Relaxed structures from a DFT study of the ligand transfer F* + Hacac → acac* + HF, which hands acac to the added Zr atom (originally bonded to 6 F) on β-ZrF4(100) with one added ZrF4 unit

They can include metastable forms and reference structures, such as a clean host or a free molecule. Learned potentials proposed many of the starting structures, and made any amorphous part.

A slab (132 F and 33 Zr atoms), relaxed in r2SCAN+rVV10 with the first 54 atoms held:
165
Lattice="12.5928 0 0 3.1541 12.1914 0 0 0 30" pbc="T T F"
F 8.293 0.229 6.013
F 3.203 1.425 6
F 3.574 6.325 6.014
F 11.076 7.521 6
F 10.513 4.226 6.604
F 6.764 6.041 6.618
F 5.794 10.322 6.604
F 14.638 12.137 6.618
F 1.495 4.386 6.896
F 9.369 10.482 6.896
F 5.878 0.895 7.079
F 13.751 6.991 7.079
F 4.005 3.724 7.285
F 11.879 9.819 7.285
Zr 4.113 1.719 7.613
Zr 2.83 5.574 7.57
Zr 11.987 7.815 7.613
Zr 10.704 11.67 7.57
F 10.845 2.102 8.087
F 6.126 8.197 8.088
F 8.74 5.354 8.188
F 4.021 11.45 8.188
F 11.486 5.972 8.32
F 6.767 12.068 8.32
F 4.787 5.819 8.4
F 12.66 11.915 8.4
Zr 11.532 0.152 8.48
Zr 10.416 4.125 8.471
Zr 6.812 6.248 8.48
Zr 5.697 10.221 8.471
F 7.436 0.999 9.049
F 2.662 2.151 9
F 2.717 7.094 9.049
F 10.536 8.247 9.001
F 0.376 1.393 9.327
F 5.309 2.244 9.284
F 8.855 3.015 9.265
F 12.305 3.808 9.312
F 6.688 4.335 9.289
F 8.249 7.488 9.327
F 13.182 8.34 9.285
F 4.135 9.111 9.265
F 7.586 9.904 9.312
F 14.561 10.431 9.289
F 2.225 4.56 9.396
F 10.1 10.656 9.396
F 10.72 0.757 10.428
Zr 7.088 2.545 10.386
Zr 1.327 2.974 10.4
F 10.132 5.055 10.414
F 6.001 6.853 10.428
Zr 2.369 8.641 10.386
Zr 9.201 9.069 10.4
F 5.413 11.15 10.414
F 14.054 7.056 11.427
F 11.03 9.437 11.399
F 6.186 0.98 11.453
F 1.844 1.196 11.456
F 8.639 1.622 11.486
F 3.1 3.366 11.491
F 8.04 4.024 11.466
F 9.711 7.304 11.458
F 3.922 7.736 11.509
F 7.547 8.557 11.55
F 3.323 10.138 11.475
F 8.677 10.73 11.544
F 12.29 2.455 11.566
F 5.621 3.497 11.555
F 13.411 4.636 11.557
F 13.52 9.577 11.576
F 12.231 0.097 12.346
Zr 9.381 5.384 12.332
F 7.49 6.168 12.295
Zr 10.609 1.465 12.366
F 10.303 3.482 12.367
Zr 5.89 7.559 12.368
F 5.585 9.597 12.421
Zr 4.673 11.487 12.351
F 5.089 5.703 12.819
F 11.389 5.684 12.774
F 6.681 11.814 12.768
F 13.007 11.78 12.781
F 10.601 11.349 12.972
Zr 12.143 9.924 13.117
F 4.627 1.796 13.201
Zr 4.301 3.81 13.176
F 2.685 5.187 13.213
Zr 13.393 5.994 13.173
F 12.437 7.893 13.194
Zr 8.699 12.095 13.172
F 2.216 7.46 13.824
F 10.401 9.036 13.81
F 1.499 0.61 13.992
F 9.292 1.799 13.973
F 2.612 2.804 13.967
F 13.049 4.025 14.035
F 8.657 4.325 14.01
F 9.352 6.715 13.952
F 7.144 7.882 14.02
F 4.638 7.953 14.047
F 8.349 10.219 14.038
F 6.916 1.23 14.058
F 11.8 1.834 14.087
F 6.264 3.632 14.054
F 3.87 10.407 14.07
F 13.973 9.767 14.151
Zr 0.977 2.311 15.13
F 4.18 4.436 15.131
F 12.883 6.255 15.111
Zr 8.889 8.402 15.084
Zr 3.043 8.798 15.109
F 11.845 10.836 15.076
F 4.918 0.232 15.163
Zr 7.851 2.756 15.151
F 10.768 7.668 15.781
F 9.624 3.141 16.131
F 3.513 6.91 16.063
F 7.25 9.183 16.115
F 8.274 0.921 16.246
F 2.677 1.437 16.204
F 1.918 3.812 16.239
F 14.026 8.207 16.228
F 0.233 0.688 16.252
F 6.132 2.302 16.322
F 9.703 9.958 16.266
F 7.497 4.393 16.424
F 15.035 10.431 16.419
F 12.164 3.067 16.487
F 8.364 6.959 16.47
F 4.608 9.153 16.487
Zr 11.182 11.183 17.01
Zr 4.548 1.195 17.062
Zr 3.352 5.112 17.052
F 5.429 5.496 17.132
Zr 12.367 7.231 17.131
F 12.148 9.413 17.108
F 6.841 11.486 17.206
F 11.458 5.404 17.253
F 14.072 5.924 17.367
F 6.298 0.002 17.485
F 4.064 3.176 17.474
F 13.075 11.766 17.67
Zr 6.11 9.698 17.848
Zr 15.165 11.818 17.896
Zr 10.713 3.499 17.981
Zr 7.314 5.812 17.975
F 6.246 7.622 18.002
F 4.503 11.203 18.023
F 9.186 4.941 18.243
F 10.568 7.71 18.208
F 11.735 1.526 18.453
F 8.065 9.557 18.483
F 9.308 2.362 18.622
F 13.021 7.665 18.849
F 4.377 1.07 18.931
F 3.515 5.375 18.903
F 10.648 10.365 18.881
F 6.696 4.782 19.41
F 8.297 7.104 19.402
F 11.622 3.995 19.555
F 14.942 10.987 19.562
F 5.661 9.571 19.669
Zr 9.584 8.709 19.767
F 10.728 7.845 20.981
F 8.754 9.788 21.077

A slab (5 C, 132 F, 8 H, 2 O and 33 Zr atoms), relaxed in r2SCAN+rVV10 with the first 54 atoms held:
180
Lattice="12.5928 0 0 3.1541 12.1914 0 0 0 30" pbc="T T F"
F 8.293 0.229 6.013
F 3.203 1.425 6
F 3.574 6.325 6.014
F 11.076 7.521 6
F 10.513 4.226 6.604
F 6.764 6.041 6.618
F 5.794 10.322 6.604
F 14.638 12.137 6.617
F 1.495 4.386 6.896
F 9.369 10.482 6.896
F 5.878 0.895 7.079
F 13.751 6.991 7.079
F 4.005 3.724 7.285
F 11.879 9.819 7.285
Zr 4.113 1.719 7.613
Zr 2.83 5.574 7.57
Zr 11.987 7.815 7.613
Zr 10.704 11.67 7.57
F 10.845 2.102 8.087
F 6.126 8.197 8.088
F 8.74 5.354 8.188
F 4.021 11.45 8.188
F 11.486 5.972 8.32
F 6.767 12.068 8.32
F 4.787 5.819 8.4
F 12.66 11.915 8.4
Zr 11.532 0.152 8.48
Zr 10.416 4.125 8.471
Zr 6.812 6.248 8.48
Zr 5.697 10.221 8.471
F 7.436 0.999 9.049
F 2.662 2.151 9
F 2.717 7.094 9.049
F 10.536 8.247 9.001
F 0.376 1.393 9.327
F 5.309 2.244 9.284
F 8.855 3.015 9.265
F 12.305 3.808 9.312
F 6.688 4.335 9.289
F 8.249 7.488 9.327
F 13.182 8.34 9.285
F 4.135 9.111 9.265
F 7.586 9.904 9.312
F 14.561 10.431 9.289
F 2.225 4.56 9.396
F 10.1 10.656 9.396
F 10.72 0.757 10.428
Zr 7.088 2.545 10.386
Zr 1.327 2.974 10.4
F 10.132 5.055 10.414
F 6.001 6.853 10.428
Zr 2.369 8.641 10.386
Zr 9.201 9.069 10.4
F 5.413 11.15 10.414
F 14.076 7.049 11.431
F 9.705 7.293 11.44
F 10.995 9.418 11.447
F 6.194 0.985 11.465
F 1.841 1.195 11.457
F 8.641 1.628 11.483
F 3.102 3.362 11.487
F 5.614 3.497 11.545
F 8.034 4.03 11.47
F 3.927 7.743 11.511
F 3.318 10.143 11.476
F 8.66 10.746 11.525
F 12.288 2.457 11.565
F 13.416 4.631 11.57
F 7.552 8.557 11.553
F 13.512 9.583 11.56
Zr 9.383 5.387 12.332
F 7.489 6.171 12.318
F 12.228 0.1 12.357
Zr 10.608 1.47 12.362
F 10.299 3.485 12.37
Zr 5.893 7.559 12.37
F 5.581 9.595 12.414
Zr 4.67 11.486 12.35
F 5.084 5.7 12.812
F 11.394 5.682 12.763
F 6.674 11.807 12.777
F 13.001 11.786 12.753
F 10.588 11.317 12.973
F 12.461 7.894 13.146
Zr 12.163 9.932 13.132
F 4.631 1.793 13.211
Zr 4.303 3.806 13.169
F 2.683 5.179 13.219
Zr 13.392 6.001 13.184
Zr 8.695 12.082 13.172
F 9.384 6.76 13.918
F 2.221 7.436 13.858
F 1.491 0.612 13.993
F 9.288 1.798 13.967
F 2.604 2.8 13.96
F 6.28 3.625 14.023
F 8.667 4.347 14.027
F 4.638 7.943 14.046
F 7.127 7.91 14.03
F 10.523 9.021 13.982
F 8.38 10.167 14
F 6.914 1.193 14.082
F 11.8 1.855 14.086
F 13.049 4.055 14.068
F 14 9.762 14.143
F 3.884 10.407 14.072
F 11.908 10.931 15.042
F 4.87 0.181 15.148
Zr 0.975 2.311 15.125
Zr 7.849 2.754 15.147
F 4.189 4.431 15.127
F 12.786 6.319 15.114
Zr 8.878 8.389 15.108
Zr 3.07 8.796 15.121
F 10.597 7.587 16.008
F 9.642 3.154 16.123
F 3.547 6.919 16.094
F 0.212 0.682 16.247
F 2.65 1.422 16.208
F 1.931 3.807 16.226
F 14.049 8.197 16.206
F 7.313 9.177 16.218
F 9.694 10.001 16.233
F 8.275 0.982 16.284
F 6.065 2.292 16.251
F 8.197 6.845 16.31
F 15.06 10.412 16.435
F 12.179 3.078 16.5
F 7.467 4.307 16.463
F 4.657 9.187 16.481
Zr 4.529 1.178 17.049
Zr 3.358 5.102 17.044
F 12.116 9.387 16.975
Zr 11.176 11.205 16.973
F 5.413 5.467 17.143
Zr 12.39 7.26 17.163
F 6.825 11.467 17.243
F 14.07 5.912 17.33
F 6.275 0.031 17.435
F 11.506 5.422 17.37
F 4.044 3.168 17.483
F 13.1 11.747 17.638
Zr 6.125 9.675 17.918
Zr 15.172 11.817 17.893
Zr 10.714 3.487 17.982
Zr 7.314 5.807 17.961
F 6.176 7.613 18.008
F 4.496 11.186 18.079
F 9.178 4.887 18.22
F 11.774 1.524 18.46
F 10.783 7.728 18.51
F 9.342 2.308 18.623
F 13.296 7.816 18.747
F 8.051 9.585 18.681
F 10.729 10.464 18.777
F 4.374 1.079 18.926
F 3.474 5.381 18.912
F 8.358 7.137 19.101
F 6.683 4.851 19.454
F 11.567 3.955 19.606
F 14.904 11.051 19.602
F 5.573 9.515 19.721
Zr 9.614 8.748 19.966
H 12.234 11.407 20.408
O 11.557 8.755 20.866
H 3.099 6.482 21.014
F 9.15 10.297 20.971
H 12.274 7.183 21.066
O 13.094 6.694 21.312
C 12.512 9.504 21.293
F 9.254 7.593 21.422
C 12.281 10.968 21.406
C 14.006 7.582 21.612
C 13.743 8.942 21.652
C 2.743 7.006 21.905
H 14.54 9.606 21.946
H 11.311 11.152 21.871
H 13.077 11.456 21.961
H 3.46 7.77 22.19
H 2.657 6.258 22.695

A slab (5 C, 132 F, 8 H, 2 O and 33 Zr atoms), relaxed in r2SCAN+rVV10 with the first 54 atoms held:
180
Lattice="12.5928 0 0 3.1541 12.1914 0 0 0 30" pbc="T T F"
F 8.293 0.229 6.013
F 3.203 1.425 6
F 3.574 6.325 6.014
F 11.076 7.521 6
F 10.513 4.226 6.604
F 6.764 6.041 6.618
F 5.794 10.322 6.604
F 14.638 12.137 6.617
F 1.495 4.386 6.896
F 9.369 10.482 6.896
F 5.878 0.895 7.079
F 13.751 6.991 7.079
F 4.005 3.724 7.285
F 11.879 9.819 7.285
Zr 4.113 1.719 7.613
Zr 2.83 5.574 7.57
Zr 11.987 7.815 7.613
Zr 10.704 11.67 7.57
F 10.845 2.102 8.087
F 6.126 8.197 8.088
F 8.74 5.354 8.188
F 4.021 11.45 8.188
F 11.486 5.972 8.32
F 6.767 12.068 8.32
F 4.787 5.819 8.4
F 12.66 11.915 8.4
Zr 11.532 0.152 8.48
Zr 10.416 4.125 8.471
Zr 6.812 6.248 8.48
Zr 5.697 10.221 8.471
F 7.436 0.999 9.049
F 2.662 2.151 9
F 2.717 7.094 9.049
F 10.536 8.247 9.001
F 0.376 1.393 9.327
F 5.309 2.244 9.284
F 8.855 3.015 9.265
F 12.305 3.808 9.312
F 6.688 4.335 9.289
F 8.249 7.488 9.327
F 13.182 8.34 9.285
F 4.135 9.111 9.265
F 7.586 9.904 9.312
F 14.561 10.431 9.289
F 2.225 4.56 9.396
F 10.1 10.656 9.396
F 10.72 0.757 10.428
Zr 7.088 2.545 10.386
Zr 1.327 2.974 10.4
F 10.132 5.055 10.414
F 6.001 6.853 10.428
Zr 2.369 8.641 10.386
Zr 9.201 9.069 10.4
F 5.413 11.15 10.414
F 6.167 0.96 11.418
F 1.846 1.196 11.447
F 14.037 7.055 11.418
F 11.02 9.474 11.406
F 8.628 1.624 11.501
F 3.112 3.366 11.468
F 8.04 4.033 11.476
F 13.401 4.632 11.544
F 9.709 7.298 11.467
F 3.92 7.733 11.509
F 3.324 10.133 11.474
F 12.29 2.445 11.565
F 5.634 3.486 11.563
F 7.557 8.549 11.553
F 13.514 9.566 11.574
F 8.685 10.724 11.561
F 12.218 0.081 12.342
Zr 9.386 5.384 12.349
F 7.493 6.167 12.341
Zr 4.669 11.484 12.339
Zr 10.603 1.456 12.363
F 10.304 3.477 12.361
Zr 5.899 7.559 12.367
F 5.588 9.585 12.391
F 5.083 5.702 12.788
F 11.386 5.693 12.763
F 6.674 11.803 12.767
F 12.977 11.782 12.781
F 10.582 11.356 13.087
F 4.584 1.799 13.182
Zr 4.295 3.819 13.159
F 2.681 5.19 13.166
Zr 13.389 5.998 13.158
F 12.436 7.9 13.224
Zr 12.137 9.918 13.153
Zr 8.687 12.106 13.158
F 10.327 8.997 13.721
F 2.224 7.437 13.803
F 6.89 1.359 13.891
F 2.589 2.835 13.934
F 1.498 0.631 13.955
F 9.323 1.799 14.019
F 13.033 4.034 14.002
F 8.704 4.276 14.047
F 9.361 6.69 14.007
F 4.649 7.919 14.035
F 7.153 7.918 14.042
F 11.802 1.825 14.059
F 6.222 3.69 14.085
F 14.066 9.779 14.067
F 8.311 10.244 14.068
F 3.94 10.401 14.058
Zr 0.969 2.33 15.08
Zr 7.818 2.719 15.129
F 4.103 4.455 15.119
F 12.897 6.249 15.096
Zr 8.905 8.449 15.09
Zr 3.05 8.788 15.058
F 11.895 10.586 15.109
F 4.971 0.266 15.162
F 10.834 7.81 15.81
F 8.027 0.772 16.044
F 2.702 1.443 16.127
F 3.47 6.931 16.083
F 0.287 0.699 16.195
F 13.957 8.259 16.168
F 7.312 9.193 16.221
F 6.109 2.327 16.344
F 1.86 3.79 16.274
F 7.5 4.432 16.323
F 9.713 10.015 16.263
F 12.064 3.073 16.354
F 4.667 9.134 16.406
F 15.161 10.37 16.358
F 9.431 2.859 16.451
F 8.414 6.979 16.486
Zr 3.316 5.101 17.036
F 13.244 11.89 16.955
Zr 4.514 1.173 17.057
F 5.395 5.457 17.069
F 11.417 5.465 17.117
Zr 12.384 7.276 17.147
Zr 11.187 11.21 17.135
F 6.766 11.466 17.212
F 14.053 5.947 17.348
F 12.223 9.488 17.392
F 4.037 3.169 17.469
F 6.191 0.001 17.558
Zr 15.107 11.852 17.741
Zr 7.282 5.792 17.872
F 6.208 7.579 17.926
Zr 6.019 9.672 17.86
Zr 10.807 3.609 17.986
F 9.194 4.977 18.148
F 4.415 11.197 18.07
F 11.672 1.539 18.342
F 10.559 7.616 18.266
H 7.309 2.117 18.768
F 7.832 9.505 18.773
F 10.306 10.138 18.816
F 4.185 1.071 18.927
F 3.516 5.385 18.885
F 13.008 7.582 18.909
O 11.744 12.15 18.937
F 12.196 4.077 19.184
F 9.719 2.782 19.324
F 6.707 4.67 19.279
F 14.509 10.985 19.33
F 8.168 6.992 19.412
F 5.31 9.376 19.589
C 7.199 1.72 19.772
Zr 9.485 8.536 19.792
H 12.629 10.551 19.947
C 8.022 0.499 19.96
H 6.152 1.478 19.97
H 7.498 2.488 20.485
O 12.394 10.101 20.778
F 10.512 7.51 21.012
F 8.999 9.704 21.229
C 11.264 12.149 21.25
C 11.759 10.908 21.596
H 7.609 0.509 22.032
H 11.166 9.325 22.849
C 11.589 10.327 22.945
H 12.572 10.216 23.409
H 10.949 10.941 23.572

A slab (5 C, 131 F, 7 H, 2 O and 33 Zr atoms), relaxed in r2SCAN+rVV10 with the first 54 atoms held:
178
Lattice="12.5928 0 0 3.1541 12.1914 0 0 0 30" pbc="T T F"
F 8.293 0.229 6.013
F 3.203 1.425 6
F 3.574 6.325 6.014
F 11.076 7.521 6
F 10.513 4.226 6.604
F 6.764 6.041 6.618
F 5.794 10.322 6.604
F 14.638 12.137 6.617
F 1.495 4.386 6.896
F 9.369 10.482 6.896
F 5.878 0.895 7.079
F 13.751 6.991 7.079
F 4.005 3.724 7.285
F 11.879 9.819 7.285
Zr 4.113 1.719 7.613
Zr 2.83 5.574 7.57
Zr 11.987 7.815 7.613
Zr 10.704 11.67 7.57
F 10.845 2.102 8.087
F 6.126 8.197 8.088
F 8.74 5.354 8.188
F 4.021 11.45 8.188
F 11.486 5.972 8.32
F 6.767 12.068 8.32
F 4.787 5.819 8.4
F 12.66 11.915 8.4
Zr 11.532 0.152 8.48
Zr 10.416 4.125 8.471
Zr 6.812 6.248 8.48
Zr 5.697 10.221 8.471
F 7.436 0.999 9.049
F 2.662 2.151 9
F 2.717 7.094 9.049
F 10.536 8.247 9.001
F 0.376 1.393 9.327
F 5.309 2.244 9.284
F 8.855 3.015 9.265
F 12.305 3.808 9.312
F 6.688 4.335 9.289
F 8.249 7.488 9.327
F 13.182 8.34 9.285
F 4.135 9.111 9.265
F 7.586 9.904 9.312
F 14.561 10.431 9.289
F 2.225 4.56 9.396
F 10.1 10.656 9.396
F 10.72 0.757 10.428
Zr 7.088 2.545 10.386
Zr 1.327 2.974 10.4
F 10.132 5.055 10.414
F 6.001 6.853 10.428
Zr 2.369 8.641 10.386
Zr 9.201 9.069 10.4
F 5.413 11.15 10.414
F 6.213 0.938 11.422
F 1.833 1.186 11.439
F 14.054 7.061 11.446
F 8.639 1.642 11.497
F 3.07 3.333 11.517
F 8.031 4.052 11.47
F 13.365 4.662 11.515
F 9.711 7.29 11.452
F 3.909 7.724 11.488
F 10.987 9.456 11.466
F 13.487 9.566 11.547
F 3.309 10.139 11.469
F 12.285 2.459 11.558
F 5.631 3.471 11.567
F 7.562 8.552 11.561
F 8.7 10.721 11.574
Zr 9.378 5.384 12.35
Zr 4.668 11.494 12.346
F 12.216 0.089 12.352
Zr 10.609 1.464 12.372
F 10.299 3.49 12.376
F 7.486 6.185 12.366
Zr 5.883 7.554 12.353
F 5.562 9.572 12.376
F 5.087 5.683 12.739
F 11.381 5.688 12.805
F 6.676 11.768 12.771
F 12.968 11.779 12.781
F 4.573 1.785 13.095
F 2.685 5.166 13.094
Zr 13.403 5.968 13.14
Zr 4.304 3.821 13.203
F 12.475 7.88 13.23
Zr 12.165 9.903 13.153
F 10.579 11.309 13.18
Zr 8.689 12.118 13.157
F 6.89 1.334 13.94
F 2.199 7.323 13.949
F 10.431 8.954 13.909
F 1.524 0.685 13.958
F 9.323 1.81 14.002
F 11.824 1.853 14.048
F 13.114 4.028 14.001
F 9.338 6.735 13.96
F 4.581 7.861 13.976
F 14.14 9.749 14.007
F 3.929 10.438 14.03
F 6.17 3.649 14.124
F 8.658 4.3 14.059
F 7.074 7.981 14.064
F 8.329 10.224 14.093
F 2.715 2.856 14.155
F 4.865 0.293 15.101
F 4.12 4.703 15.115
F 12.786 6.229 15.127
Zr 8.821 8.433 15.099
Zr 3.098 8.803 15.074
F 12.044 10.523 15.128
Zr 0.958 2.315 15.172
Zr 7.846 2.723 15.183
F 10.592 7.581 16.046
F 8.165 0.767 16.059
F 13.855 8.313 16.097
F 4.866 9.259 16.092
F 0.196 0.627 16.189
F 2.564 1.486 16.311
F 6.146 2.197 16.343
F 1.815 3.975 16.299
F 8.184 6.852 16.269
F 3.455 7.068 16.257
F 9.774 9.918 16.279
F 9.477 2.894 16.411
F 12.054 3.022 16.355
F 7.323 4.355 16.369
F 7.431 9.187 16.443
F 2.657 10.253 16.503
Zr 12.362 7.206 16.964
Zr 11.213 11.178 17.03
Zr 4.499 1.132 17.058
Zr 3.328 5.144 17.087
F 11.501 5.381 17.141
F 6.738 11.475 17.124
F 13.257 11.717 17.129
F 4.084 3.2 17.317
F 5.358 5.604 17.271
F 12.013 9.256 17.436
F 9.352 12.085 17.434
F 14.043 6.201 17.575
F 9.192 4.904 17.875
Zr 7.358 5.786 17.911
Zr 5.928 9.662 17.91
Zr 15.17 11.773 17.867
Zr 10.868 3.56 18.123
F 6.492 7.646 18.208
F 4.531 11.385 18.205
F 11.578 1.429 18.372
F 4.312 8.93 18.666
F 11.61 7.26 18.85
F 4.366 1.112 18.935
F 12.633 3.641 18.869
F 11.378 11.359 18.905
F 3.375 5.173 18.965
F 9.579 2.652 19.202
F 8.692 6.92 19.187
F 6.869 4.788 19.433
F 6.952 10.067 19.455
F 14.643 10.927 19.479
F 10.742 4.95 19.83
Zr 10.26 6.789 20.55
H 9.12 11.232 20.457
O 9.874 8.817 20.758
H 14.537 7.916 21.113
C 10.559 9.832 21.149
C 9.815 11.109 21.287
H 10.479 11.965 21.363
O 11.962 7.374 21.498
C 11.92 9.727 21.47
C 12.577 8.514 21.611
H 12.475 10.635 21.649
C 14.025 8.434 21.93
F 9.329 6.139 22.057
H 14.47 9.416 22.061
H 9.209 11.044 22.197
H 14.172 7.825 22.824
